Relaxed structures: BaRuAs

Biaxial strain was applied to BaRuAs in the (001) plane. Positive strain is tensile. Indices refer to the conventional cell of the ordered crystal (P4/nmm). The atoms and the rest of the lattice relaxed, so that the only stress is the imposed one.

BaRuAs (P4/nmm), relaxed in OFR2 (VASP):
{"group": "P4/nmm", "origin": 2, "cell": {"a": 4.174, "c": 9.713}, "sites": [["As", "2c", 0.25, 0.25, 0.1293], ["Ba", "2c", 0.25, 0.25, 0.7118], ["Ru", "2a", 0.25, 0.75, 0]]}

BaRuAs (P4/nmm), relaxed in WC (SIESTA) (doubtful: it relaxed to a cell whose proportions differ from the given one's by over 8%):
{"group": "P4/nmm", "origin": 2, "cell": {"a": 4.217, "c": 8.924}, "sites": [["As", "2c", 0.25, 0.25, 0.1438], ["Ba", "2c", 0.25, 0.25, 0.699], ["Ru", "2a", 0.25, 0.75, 0]]}

BaRuAs (P4/nmm), -2% biaxial strain in the (001) plane, relaxed in r2SCAN (our DFT code):
{"group": "P4/nmm", "origin": 2, "cell": {"a": 4.115, "c": 10.091}, "sites": [["As", "2c", 0.25, 0.25, 0.127], ["Ba", "2c", 0.25, 0.25, 0.711], ["Ru", "2a", 0.25, 0.75, 0]]}

BaRuAs (P4/nmm), -2% biaxial strain in the (001) plane, relaxed in PBEsol (our DFT code):
{"group": "P4/nmm", "origin": 2, "cell": {"a": 4.082, "c": 9.755}, "sites": [["As", "2c", 0.25, 0.25, 0.1331], ["Ba", "2c", 0.25, 0.25, 0.7071], ["Ru", "2a", 0.25, 0.75, 0]]}

BaRuAs (P4/nmm), -2% biaxial strain in the (001) plane, relaxed in OFR2 (VASP):
{"group": "P4/nmm", "origin": 2, "cell": {"a": 4.091, "c": 9.893}, "sites": [["As", "2c", 0.25, 0.25, 0.1314], ["Ba", "2c", 0.25, 0.25, 0.7081], ["Ru", "2a", 0.25, 0.75, 0]]}

BaRuAs (P4/nmm), -2% biaxial strain in the (001) plane, relaxed in HSE06 (our DFT code):
{"group": "P4/nmm", "origin": 2, "cell": {"a": 4.109, "c": 9.998}, "sites": [["As", "2c", 0.25, 0.25, 0.1249], ["Ba", "2c", 0.25, 0.25, 0.7131], ["Ru", "2a", 0.25, 0.75, 0]]}

BaRuAs (P4/nmm), -2% biaxial strain in the (001) plane, relaxed in WC (SIESTA) (doubtful: it relaxed to a cell whose proportions differ from the given one's by over 8%):
{"group": "P4/nmm", "origin": 2, "cell": {"a": 4.132, "c": 9.262}, "sites": [["As", "2c", 0.25, 0.25, 0.1429], ["Ba", "2c", 0.25, 0.25, 0.6989], ["Ru", "2a", 0.25, 0.75, 0]]}

BaRuAs (P4/nmm), -1% biaxial strain in the (001) plane, relaxed in r2SCAN (our DFT code):
{"group": "P4/nmm", "origin": 2, "cell": {"a": 4.157, "c": 10.007}, "sites": [["As", "2c", 0.25, 0.25, 0.126], ["Ba", "2c", 0.25, 0.25, 0.713], ["Ru", "2a", 0.25, 0.75, 0]]}

BaRuAs (P4/nmm), -1% biaxial strain in the (001) plane, relaxed in PBEsol (our DFT code):
{"group": "P4/nmm", "origin": 2, "cell": {"a": 4.124, "c": 9.655}, "sites": [["As", "2c", 0.25, 0.25, 0.1321], ["Ba", "2c", 0.25, 0.25, 0.7088], ["Ru", "2a", 0.25, 0.75, 0]]}

BaRuAs (P4/nmm), -1% biaxial strain in the (001) plane, relaxed in OFR2 (VASP):
{"group": "P4/nmm", "origin": 2, "cell": {"a": 4.132, "c": 9.803}, "sites": [["As", "2c", 0.25, 0.25, 0.1302], ["Ba", "2c", 0.25, 0.25, 0.71], ["Ru", "2a", 0.25, 0.75, 0]]}

BaRuAs (P4/nmm), -1% biaxial strain in the (001) plane, relaxed in HSE06 (our DFT code):
{"group": "P4/nmm", "origin": 2, "cell": {"a": 4.151, "c": 9.924}, "sites": [["As", "2c", 0.25, 0.25, 0.1239], ["Ba", "2c", 0.25, 0.25, 0.7147], ["Ru", "2a", 0.25, 0.75, 0]]}

BaRuAs (P4/nmm), -1% biaxial strain in the (001) plane, relaxed in WC (SIESTA) (doubtful: it relaxed to a cell whose proportions differ from the given one's by over 8%):
{"group": "P4/nmm", "origin": 2, "cell": {"a": 4.174, "c": 9.115}, "sites": [["As", "2c", 0.25, 0.25, 0.1428], ["Ba", "2c", 0.25, 0.25, 0.6995], ["Ru", "2a", 0.25, 0.75, 0]]}

BaRuAs (P4/nmm), +1% biaxial strain in the (001) plane, relaxed in r2SCAN (our DFT code):
{"group": "P4/nmm", "origin": 2, "cell": {"a": 4.241, "c": 9.862}, "sites": [["As", "2c", 0.25, 0.25, 0.1241], ["Ba", "2c", 0.25, 0.25, 0.717], ["Ru", "2a", 0.25, 0.75, 0]]}

BaRuAs (P4/nmm), +1% biaxial strain in the (001) plane, relaxed in PBEsol (our DFT code):
{"group": "P4/nmm", "origin": 2, "cell": {"a": 4.207, "c": 9.467}, "sites": [["As", "2c", 0.25, 0.25, 0.1307], ["Ba", "2c", 0.25, 0.25, 0.7118], ["Ru", "2a", 0.25, 0.75, 0]]}

BaRuAs (P4/nmm), +1% biaxial strain in the (001) plane, relaxed in OFR2 (VASP):
{"group": "P4/nmm", "origin": 2, "cell": {"a": 4.216, "c": 9.631}, "sites": [["As", "2c", 0.25, 0.25, 0.1285], ["Ba", "2c", 0.25, 0.25, 0.7136], ["Ru", "2a", 0.25, 0.75, 0]]}

BaRuAs (P4/nmm), +1% biaxial strain in the (001) plane, relaxed in HSE06 (our DFT code):
{"group": "P4/nmm", "origin": 2, "cell": {"a": 4.234, "c": 9.791}, "sites": [["As", "2c", 0.25, 0.25, 0.1222], ["Ba", "2c", 0.25, 0.25, 0.7179], ["Ru", "2a", 0.25, 0.75, 0]]}

BaRuAs (P4/nmm), +1% biaxial strain in the (001) plane, relaxed in WC (SIESTA) (doubtful: it relaxed to a cell whose proportions differ from the given one's by over 8%):
{"group": "P4/nmm", "origin": 2, "cell": {"a": 4.258, "c": 8.703}, "sites": [["As", "2c", 0.25, 0.25, 0.1458], ["Ba", "2c", 0.25, 0.25, 0.6974], ["Ru", "2a", 0.25, 0.75, 0]]}

BaRuAs (P4/nmm), +2% biaxial strain in the (001) plane, relaxed in r2SCAN (our DFT code):
{"group": "P4/nmm", "origin": 2, "cell": {"a": 4.283, "c": 9.793}, "sites": [["As", "2c", 0.25, 0.25, 0.1234], ["Ba", "2c", 0.25, 0.25, 0.7186], ["Ru", "2a", 0.25, 0.75, 0]]}

BaRuAs (P4/nmm), +2% biaxial strain in the (001) plane, relaxed in PBEsol (our DFT code):
{"group": "P4/nmm", "origin": 2, "cell": {"a": 4.249, "c": 9.374}, "sites": [["As", "2c", 0.25, 0.25, 0.1303], ["Ba", "2c", 0.25, 0.25, 0.713], ["Ru", "2a", 0.25, 0.75, 0]]}

BaRuAs (P4/nmm), +2% biaxial strain in the (001) plane, relaxed in OFR2 (VASP):
{"group": "P4/nmm", "origin": 2, "cell": {"a": 4.258, "c": 9.557}, "sites": [["As", "2c", 0.25, 0.25, 0.1279], ["Ba", "2c", 0.25, 0.25, 0.7153], ["Ru", "2a", 0.25, 0.75, 0]]}

BaRuAs (P4/nmm), +2% biaxial strain in the (001) plane, relaxed in HSE06 (our DFT code):
{"group": "P4/nmm", "origin": 2, "cell": {"a": 4.276, "c": 9.73}, "sites": [["As", "2c", 0.25, 0.25, 0.1214], ["Ba", "2c", 0.25, 0.25, 0.7194], ["Ru", "2a", 0.25, 0.75, 0]]}

BaRuAs (P4/nmm), +2% biaxial strain in the (001) plane, relaxed in WC (SIESTA) (doubtful: it relaxed to a cell whose proportions differ from the given one's by over 8%):
{"group": "P4/nmm", "origin": 2, "cell": {"a": 4.3, "c": 8.239}, "sites": [["As", "2c", 0.25, 0.25, 0.1532], ["Ba", "2c", 0.25, 0.25, 0.6902], ["Ru", "2a", 0.25, 0.75, 0]]}

BaRuAs (P4/nmm), +2% biaxial strain in the (001) plane, other dimensions held, relaxed in r2SCAN (our DFT code):
{"group": "P4/nmm", "origin": 2, "cell": {"a": 4.283, "c": 9.935}, "sites": [["As", "2c", 0.25, 0.25, 0.1217], ["Ba", "2c", 0.25, 0.25, 0.7218], ["Ru", "2a", 0.25, 0.75, 0]]}

BaRuAs (P4/nmm), +2% biaxial strain in the (001) plane, other dimensions held, relaxed in PBEsol (our DFT code):
{"group": "P4/nmm", "origin": 2, "cell": {"a": 4.249, "c": 9.56}, "sites": [["As", "2c", 0.25, 0.25, 0.1278], ["Ba", "2c", 0.25, 0.25, 0.7173], ["Ru", "2a", 0.25, 0.75, 0]]}

BaRuAs (P4/nmm), +2% biaxial strain in the (001) plane, other dimensions held, relaxed in OFR2 (VASP):
{"group": "P4/nmm", "origin": 2, "cell": {"a": 4.258, "c": 9.708}, "sites": [["As", "2c", 0.25, 0.25, 0.1259], ["Ba", "2c", 0.25, 0.25, 0.7184], ["Ru", "2a", 0.25, 0.75, 0]]}

BaRuAs (P4/nmm), +2% biaxial strain in the (001) plane, other dimensions held, relaxed in HSE06 (our DFT code):
{"group": "P4/nmm", "origin": 2, "cell": {"a": 4.276, "c": 9.855}, "sites": [["As", "2c", 0.25, 0.25, 0.1199], ["Ba", "2c", 0.25, 0.25, 0.7223], ["Ru", "2a", 0.25, 0.75, 0]]}

BaRuAs (P4/nmm), +2% biaxial strain in the (001) plane, other dimensions held, relaxed in WC (SIESTA) (doubtful: it relaxed to a cell whose proportions differ from the given one's by over 8%):
{"group": "P4/nmm", "origin": 2, "cell": {"a": 4.3, "c": 8.94}, "sites": [["As", "2c", 0.25, 0.25, 0.1403], ["Ba", "2c", 0.25, 0.25, 0.7052], ["Ru", "2a", 0.25, 0.75, 0]]}
